Relaxed structures from a DFT study of interstitial W in In4AsP3 (P-43m)

They can include metastable forms and reference structures, such as a clean host or a free molecule. Learned potentials proposed many of the starting structures, and made any amorphous part.

A periodic cell (As6In24P18W, charge +2, net moment 4 μB), relaxed in HSE06:
49
Lattice="-5.9341 -5.9341 5.9341 -5.9341 5.9341 5.9341 -5.9341 0 -11.8683" pbc="T T T"
In -7.512 1.516 -7.492
P -8.89 -3.031 -5.965
As -5.955 0.056 -5.999
P -8.964 2.96 -5.998
In -10.411 1.536 -4.474
In -10.608 -4.415 -4.43
In -7.458 -1.306 -4.397
P -11.966 -2.902 -2.97
P -5.937 -2.931 -3.032
P -3.008 -0.003 -3.011
P -8.979 0.071 -2.959
P -11.871 3.03 -3.023
In -13.384 1.501 -1.68
In -10.385 -1.504 -1.551
In -7.454 1.53 -1.529
In -10.401 4.407 -1.474
In -7.482 -4.345 -1.382
In -4.382 -1.452 -1.447
As -0.08 -0.001 -0.074
P -8.975 -2.907 0.03
As -5.987 -0.001 -0.025
As -11.935 0.055 -0.005
P -8.885 2.997 -0.026
In -13.4 -1.615 1.443
In -10.404 -4.421 1.505
In -7.457 -1.49 1.517
In -1.557 -1.493 1.463
In -10.281 1.512 1.473
In -4.468 1.515 1.472
In -7.453 4.44 1.506
W -13.559 1.67 1.638
P -5.966 -2.978 2.949
P -14.881 -0.004 2.856
P -3.002 0.001 2.922
P -5.955 2.973 2.939
P -11.888 -2.956 2.954
P -8.913 0.008 2.964
In -7.513 -4.404 4.382
In -10.392 -1.485 4.396
In -4.489 -1.467 4.362
In -7.441 1.516 4.398
P -8.96 -2.963 5.894
As -11.904 0.003 5.907
As -5.959 -0.002 5.919
P -8.912 2.938 5.915
In -7.515 -1.491 7.376
In -10.406 1.526 7.408
P -8.962 -0.001 8.841
In -10.396 -1.487 10.321

A periodic cell (As6In24P18W, charge +2, net moment 4 μB), relaxed in DD-RSH-CAM:
49
Lattice="-5.9341 -5.9341 5.9341 -5.9341 5.9341 5.9341 -5.9341 0 -11.8683" pbc="T T T"
In -7.514 1.517 -7.493
P -8.892 -3.023 -5.964
As -5.955 0.058 -6.002
P -8.963 2.962 -5.995
In -10.412 1.538 -4.475
In -10.607 -4.411 -4.428
In -7.461 -1.305 -4.402
P -11.967 -2.899 -2.967
P -5.95 -2.936 -3.029
P -3.01 -0.006 -3.011
P -8.979 0.073 -2.96
P -11.869 3.035 -3.024
In -13.383 1.508 -1.683
In -10.383 -1.502 -1.551
In -4.386 -1.461 -1.452
In -7.454 1.53 -1.529
In -10.397 4.411 -1.476
In -7.487 -4.35 -1.379
As -0.078 0 -0.074
P -8.977 -2.906 0.032
As -5.987 -0.004 -0.028
As -11.931 0.054 -0.009
P -8.885 2.997 -0.026
In -13.4 -1.613 1.448
In -10.405 -4.422 1.505
In -7.457 -1.491 1.517
In -1.559 -1.493 1.462
In -10.28 1.514 1.475
In -4.468 1.513 1.473
In -7.453 4.438 1.508
W -13.548 1.657 1.621
P -5.967 -2.978 2.949
P -14.878 0.004 2.865
P -3.003 -0.001 2.923
P -5.953 2.973 2.94
P -11.887 -2.956 2.955
P -8.912 0.008 2.966
In -7.514 -4.406 4.382
In -10.391 -1.486 4.397
In -4.487 -1.472 4.364
In -7.439 1.517 4.398
P -8.96 -2.965 5.894
As -11.903 0.001 5.909
As -5.958 -0.003 5.919
P -8.913 2.936 5.914
In -7.516 -1.491 7.376
In -10.407 1.526 7.409
P -8.96 0.001 8.841
In -10.394 -1.486 10.321
